Relaxed point defects in Ti5Si3 (P63/mcm)

Each is one defect in a periodic cell, named by the atoms that it adds and removes. Nearby atoms may have rearranged, and its site needn't be the most stable one. Unless it was free, the lattice is the bulk crystal's, which may come from another functional.

One interstitial C atom (CSi24Ti40), relaxed in r2SCAN with the lattice free:
65
Lattice="-7.4392 0 -5.1169 7.4396 0 -5.1174 0 -12.8875 0" pbc="T T T"
Si 1.482 -10.321 -8.996
Si 0.801 -6.443 -8.951
Si 1.482 -2.565 -8.996
Ti -0.892 -11.339 -8.936
Ti -0.892 -1.548 -8.936
Ti 1.789 0 -8.94
Ti 0.003 -8.611 -7.697
Ti 0.003 -4.276 -7.697
C 0.003 0 -7.697
Ti 0.897 -11.339 -6.458
Ti 0.897 -1.548 -6.458
Ti -1.784 0 -6.455
Si -1.477 -10.321 -6.399
Si -5.178 -8.973 -6.415
Si 2.254 -8.983 -6.426
Ti 4.647 -8.059 -6.418
Ti -2.792 -8.045 -6.415
Si -0.796 -6.443 -6.444
Ti 1.866 -6.443 -6.408
Ti -2.792 -4.842 -6.415
Ti 4.647 -4.827 -6.418
Si -5.178 -3.914 -6.415
Si 2.254 -3.904 -6.426
Si -1.477 -2.565 -6.399
Si -4.505 0 -6.406
Si 2.968 0 -6.386
Ti -3.717 -10.735 -5.139
Ti 3.722 -10.719 -5.139
Ti 0.008 -8.576 -5.132
Ti 0.008 -4.311 -5.132
Ti -3.717 -2.152 -5.139
Ti 3.722 -2.168 -5.139
Ti -0.933 -11.276 -3.851
Si 1.457 -10.364 -3.869
Si -2.257 -8.973 -3.862
Si 5.19 -8.983 -3.852
Ti 2.797 -8.059 -3.86
Ti -4.642 -8.045 -3.863
Ti -1.847 -6.443 -3.867
Ti 5.578 -6.443 -3.869
Ti -4.642 -4.842 -3.863
Ti 2.797 -4.827 -3.86
Si -2.257 -3.914 -3.862
Si 5.19 -3.904 -3.852
Si 1.457 -2.523 -3.869
Ti -0.933 -1.61 -3.851
Si -2.929 0 -3.871
Ti 1.85 0 -3.852
Si 4.476 0 -3.892
Si 0.815 -6.443 -3.846
Ti -3.725 -10.748 -2.58
Ti 3.73 -10.748 -2.58
Ti 0.002 -8.595 -2.58
Ti 0.002 -4.292 -2.58
Ti -3.725 -2.138 -2.58
Ti 3.73 -2.138 -2.58
Ti 0.938 -11.276 -1.309
Si -1.453 -10.364 -1.291
Si -0.811 -6.443 -1.315
Ti 1.851 -6.443 -1.294
Si -1.453 -2.523 -1.291
Ti 0.938 -1.61 -1.309
Ti -1.845 0 -1.309
Ti -0.004 -8.576 -0.028
Ti -0.004 -4.311 -0.028

One interstitial F atom (FSi24Ti40), relaxed in r2SCAN with the lattice free:
65
Lattice="-7.4461 0 -5.115 7.4466 0 -5.1157 0 -12.9034 0" pbc="T T T"
Ti -0.931 -11.329 -8.953
Si 1.458 -10.425 -8.951
Si 0.775 -6.491 -8.998
Si 1.458 -2.557 -8.951
Ti -0.931 -1.654 -8.953
Ti 0.02 -8.632 -7.677
Ti 0.02 -4.35 -7.677
Ti 0.933 -11.331 -6.396
Si -1.458 -10.41 -6.396
Si -5.184 -9.024 -6.409
Si 2.256 -9.044 -6.372
Ti -2.79 -8.11 -6.394
Ti 4.679 -8.139 -6.365
Ti -5.572 -6.491 -6.399
Si -0.81 -6.491 -6.403
Ti 1.831 -6.491 -6.371
Ti -2.79 -4.872 -6.394
Ti 4.679 -4.843 -6.365
Si -5.184 -3.958 -6.409
Si 2.256 -3.938 -6.372
Si -1.458 -2.572 -6.396
Ti 0.933 -1.651 -6.396
Si -4.527 -0.039 -6.407
Ti -1.867 -0.039 -6.391
Si 2.924 -0.039 -6.415
Ti 5.579 -0.039 -6.393
Ti -3.729 -10.8 -5.122
Ti 3.734 -10.8 -5.117
Ti 0.002 -8.633 -5.119
Ti 0.002 -4.349 -5.119
Ti -3.729 -2.182 -5.122
Ti 3.734 -2.182 -5.117
Si -2.251 -9.044 -3.867
Ti -4.675 -8.139 -3.874
Ti -1.826 -6.491 -3.868
Ti -4.675 -4.843 -3.874
Si -2.251 -3.938 -3.867
Ti -0.928 -11.331 -3.843
Si 1.462 -10.41 -3.843
Si 5.189 -9.024 -3.83
Ti 2.795 -8.11 -3.844
Si 0.815 -6.491 -3.836
Ti 5.577 -6.491 -3.84
Ti 2.795 -4.872 -3.844
Si 5.189 -3.958 -3.83
Si 1.462 -2.572 -3.843
Ti -0.928 -1.651 -3.843
Ti -5.574 -0.039 -3.846
Si -2.919 -0.039 -3.824
Ti 1.872 -0.039 -3.848
Si 4.532 -0.039 -3.832
Ti -3.721 -10.771 -2.562
Ti 3.726 -10.794 -2.562
Ti -0.015 -8.632 -2.562
F -3.721 -6.491 -2.562
Ti -0.015 -4.35 -2.562
Ti -3.721 -2.211 -2.562
Ti 3.726 -2.189 -2.562
Ti 0.936 -11.329 -1.286
Si -1.453 -10.425 -1.288
Si -1.453 -2.557 -1.288
Ti 0.936 -1.654 -1.286
Si -0.77 -6.491 -1.241
Ti 0.002 -8.664 -0.004
Ti 0.002 -4.318 -0.004

One interstitial Cl atom (ClSi24Ti40), relaxed in r2SCAN with the lattice free:
65
Lattice="-7.4661 0 -5.1284 7.4679 0 -5.1312 0 -12.9342 0" pbc="T T T"
Ti -0.975 -11.203 -9.068
Ti -0.975 -1.691 -9.068
Si 1.497 -10.334 -9.029
Si 0.822 -6.447 -8.972
Si 1.497 -2.56 -9.029
Cl 0.015 -12.914 -7.708
Ti -3.698 -10.764 -7.706
Ti 0.015 -8.622 -7.708
Ti 0.015 -4.272 -7.708
Ti -3.698 -2.13 -7.706
Si -4.554 -12.914 -6.454
Ti -1.949 -12.914 -6.351
Si 2.998 -12.914 -6.364
Si -1.467 -10.334 -6.386
Si -5.184 -8.983 -6.415
Si 2.3 -8.948 -6.437
Ti 4.686 -8.055 -6.433
Ti -2.793 -8.05 -6.417
Si -0.791 -6.447 -6.443
Ti 1.867 -6.447 -6.418
Ti -2.793 -4.844 -6.417
Ti 4.686 -4.838 -6.433
Si -5.184 -3.911 -6.415
Si 2.3 -3.946 -6.437
Si -1.467 -2.56 -6.386
Ti 1.005 -11.203 -6.347
Ti 1.005 -1.691 -6.347
Ti -3.719 -10.771 -5.142
Ti 3.748 -10.723 -5.143
Ti 0.029 -8.589 -5.138
Ti 0.029 -4.305 -5.138
Ti 3.748 -2.171 -5.143
Ti -3.719 -2.123 -5.142
Ti -5.488 -12.914 -3.933
Ti 1.857 -12.914 -3.858
Si 4.499 -12.914 -3.923
Ti -0.915 -11.282 -3.859
Si -2.253 -8.983 -3.869
Ti 2.81 -8.055 -3.854
Ti -4.645 -8.05 -3.867
Ti -1.837 -6.447 -3.867
Ti 5.63 -6.447 -3.869
Ti -4.645 -4.844 -3.867
Ti 2.81 -4.838 -3.854
Si -2.253 -3.911 -3.869
Ti -0.915 -1.612 -3.859
Si -2.884 -12.914 -3.83
Si 1.485 -10.369 -3.832
Si 5.196 -8.948 -3.849
Si 0.824 -6.447 -3.849
Si 5.196 -3.946 -3.849
Si 1.485 -2.525 -3.832
Ti -3.74 -10.764 -2.578
Ti 0.014 -8.595 -2.578
Ti 0.014 -4.299 -2.578
Ti -3.74 -2.13 -2.578
Ti -1.829 -12.914 -1.297
Ti 0.943 -11.282 -1.297
Si -1.456 -10.369 -1.324
Si -0.796 -6.447 -1.307
Ti 1.865 -6.447 -1.288
Si -1.456 -2.525 -1.324
Ti 0.943 -1.612 -1.297
Ti -0.001 -8.589 -0.017
Ti -0.001 -4.305 -0.017

One interstitial Al atom (AlSi24Ti40, net moment 0.2 μB), relaxed in r2SCAN with the lattice free:
65
Lattice="-7.4716 0 -5.1618 7.4665 0 -5.1544 0 -12.9386 0" pbc="T T T"
Ti -1.01 -11.155 -9.185
Ti -1.01 -1.743 -9.185
Si 0.823 -6.449 -9.064
Si 1.46 -10.396 -9.022
Ti -1.846 -6.449 -9.034
Si 1.46 -2.502 -9.022
Al 0.01 -12.918 -7.75
Ti 0.01 -8.584 -7.75
Ti 0.01 -4.314 -7.75
Si -4.575 -12.918 -6.556
Si 2.92 -12.918 -6.496
Si -1.441 -10.396 -6.478
Si -5.189 -8.978 -6.456
Si 2.307 -8.937 -6.468
Ti 4.685 -8.056 -6.465
Ti 1.865 -6.449 -6.467
Ti 4.685 -4.842 -6.465
Si 2.307 -3.961 -6.468
Si -5.189 -3.92 -6.456
Si -1.441 -2.502 -6.478
Ti -2.791 -8.068 -6.448
Si -0.803 -6.449 -6.437
Ti -2.791 -4.83 -6.448
Ti -2.022 -12.918 -6.299
Ti 1.03 -11.155 -6.316
Ti 1.03 -1.743 -6.316
Ti -3.723 -10.767 -5.173
Ti 3.746 -10.773 -5.169
Ti 0.013 -8.616 -5.169
Ti 0.013 -4.283 -5.169
Ti -3.723 -2.131 -5.173
Ti 3.746 -2.125 -5.169
Ti -5.424 -12.918 -4.047
Ti 1.883 -12.918 -3.887
Ti -0.916 -11.284 -3.866
Si -2.258 -8.978 -3.889
Si 5.185 -8.937 -3.871
Ti -4.656 -8.068 -3.898
Ti 2.806 -8.056 -3.874
Ti -1.842 -6.449 -3.871
Si 0.82 -6.449 -3.902
Ti -4.656 -4.83 -3.898
Ti 2.806 -4.842 -3.874
Si 5.185 -3.961 -3.871
Si -2.258 -3.92 -3.889
Ti -0.916 -1.614 -3.866
Si -2.872 -12.918 -3.79
Si 4.571 -12.918 -3.842
Si 1.481 -10.371 -3.831
Si 1.481 -2.527 -3.831
Ti -3.725 -10.737 -2.594
Ti 3.75 -10.737 -2.59
Ti 0.012 -8.582 -2.592
Ti 0.012 -4.316 -2.592
Ti -3.725 -2.161 -2.594
Ti 3.75 -2.161 -2.59
Si -1.457 -10.371 -1.353
Si -1.457 -2.527 -1.353
Ti -1.858 -12.918 -1.297
Ti 0.941 -11.284 -1.319
Si -0.796 -6.449 -1.282
Ti 1.867 -6.449 -1.313
Ti 0.941 -1.614 -1.319
Ti 0.012 -8.616 -0.015
Ti 0.012 -4.283 -0.015

One interstitial S atom (SSi24Ti40), relaxed in r2SCAN with the lattice free:
65
Lattice="-7.4648 0 -5.1288 7.4659 0 -5.1305 0 -12.9313 0" pbc="T T T"
Ti -0.963 -11.221 -9.049
Si 1.498 -10.329 -9.024
Si 0.82 -6.445 -8.971
Si 1.498 -2.562 -9.024
Ti -0.963 -1.67 -9.049
S 0.015 -12.911 -7.707
Ti -3.702 -10.76 -7.706
Ti 0.015 -8.618 -7.707
Ti 0.015 -4.273 -7.707
Ti -3.702 -2.131 -7.706
Si -4.547 -12.911 -6.451
Ti -1.928 -12.911 -6.366
Si 2.999 -12.911 -6.37
Ti 0.992 -11.221 -6.365
Si -1.469 -10.329 -6.391
Si -5.184 -8.98 -6.414
Si 2.295 -8.953 -6.438
Ti 4.682 -8.055 -6.431
Ti -2.794 -8.045 -6.416
Si -0.791 -6.445 -6.444
Ti 1.871 -6.445 -6.417
Ti -2.794 -4.846 -6.416
Ti 4.682 -4.836 -6.431
Si -5.184 -3.911 -6.414
Si 2.295 -3.938 -6.438
Si -1.469 -2.562 -6.391
Ti 0.992 -1.67 -6.365
Ti -3.718 -10.764 -5.142
Ti 3.747 -10.723 -5.143
Ti 0.027 -8.586 -5.138
Ti 0.027 -4.305 -5.138
Ti 3.747 -2.168 -5.143
Ti -3.718 -2.127 -5.142
Ti -5.509 -12.911 -3.918
Ti 1.856 -12.911 -3.855
Si 4.495 -12.911 -3.916
Ti -0.917 -11.281 -3.854
Si -2.253 -8.98 -3.87
Ti 2.812 -8.055 -3.855
Ti -4.642 -8.045 -3.868
Ti -1.836 -6.445 -3.866
Ti 5.623 -6.445 -3.869
Ti -4.642 -4.846 -3.868
Ti 2.812 -4.836 -3.855
Si -2.253 -3.911 -3.87
Ti -0.917 -1.61 -3.854
Si -2.89 -12.911 -3.833
Si 1.482 -10.368 -3.839
Si 5.199 -8.953 -3.848
Si 0.826 -6.445 -3.849
Si 5.199 -3.938 -3.848
Si 1.482 -2.523 -3.839
Ti -3.735 -10.76 -2.578
Ti 0.014 -8.594 -2.578
Ti 0.014 -4.297 -2.578
Ti -3.735 -2.131 -2.578
Ti -1.828 -12.911 -1.3
Ti 0.945 -11.281 -1.301
Si -1.454 -10.368 -1.317
Si -0.798 -6.445 -1.306
Ti 1.864 -6.445 -1.289
Si -1.454 -2.523 -1.317
Ti 0.945 -1.61 -1.301
Ti 0.001 -8.586 -0.018
Ti 0.001 -4.305 -0.018

One interstitial B atom (BSi24Ti40), relaxed in r2SCAN with the lattice free:
65
Lattice="-7.4469 0 -5.128 7.447 0 -5.1282 0 -12.894 0" pbc="T T T"
Ti 1.837 -12.886 -8.982
Ti -0.911 -11.297 -8.982
Si 1.482 -10.329 -8.982
Si 0.809 -6.439 -8.971
Si 1.482 -2.549 -8.982
Ti -0.911 -1.58 -8.982
B 0.007 -12.886 -7.701
Ti 0.007 -8.593 -7.701
Ti 0.007 -4.284 -7.701
Si -4.513 -12.886 -6.422
Ti -1.824 -12.886 -6.419
Si 2.959 -12.886 -6.417
Ti 0.925 -11.297 -6.419
Si -1.468 -10.329 -6.42
Si -5.179 -8.967 -6.414
Si 2.266 -8.971 -6.427
Ti 4.657 -8.051 -6.421
Ti -2.791 -8.042 -6.412
Si -0.795 -6.439 -6.431
Ti 1.871 -6.439 -6.412
Ti -2.791 -4.835 -6.412
Ti 4.657 -4.826 -6.421
Si -5.179 -3.911 -6.414
Si 2.266 -3.907 -6.427
Si -1.468 -2.549 -6.42
Ti 0.925 -1.58 -6.419
Ti -3.717 -10.732 -5.137
Ti 3.73 -10.729 -5.137
Ti 0.01 -8.581 -5.131
Ti 0.01 -4.297 -5.131
Ti -3.717 -2.145 -5.137
Ti 3.73 -2.149 -5.137
Si -2.92 -12.886 -3.851
Si 4.502 -12.886 -3.857
Si 1.464 -10.359 -3.857
Si -2.254 -8.967 -3.859
Ti 2.804 -8.051 -3.853
Ti -4.642 -8.042 -3.861
Ti -1.842 -6.439 -3.855
Si 0.82 -6.439 -3.85
Ti 5.589 -6.439 -3.861
Ti -4.642 -4.835 -3.861
Ti 2.804 -4.826 -3.853
Si -2.254 -3.911 -3.859
Si 1.464 -2.518 -3.857
Ti 1.864 -12.886 -3.846
Ti -0.928 -11.273 -3.838
Si 5.195 -8.971 -3.847
Si 5.195 -3.907 -3.847
Ti -0.928 -1.604 -3.838
Ti -3.716 -10.736 -2.573
Ti 3.73 -10.736 -2.572
Ti 0.007 -8.587 -2.573
Ti 0.007 -4.29 -2.573
Ti -3.716 -2.141 -2.573
Ti 3.73 -2.141 -2.572
Ti -1.851 -12.886 -1.299
Ti 0.942 -11.273 -1.307
Si -1.45 -10.359 -1.288
Si -0.806 -6.439 -1.295
Ti 1.856 -6.439 -1.29
Si -1.45 -2.518 -1.288
Ti 0.942 -1.604 -1.307
Ti 0.003 -8.581 -0.014
Ti 0.003 -4.297 -0.014
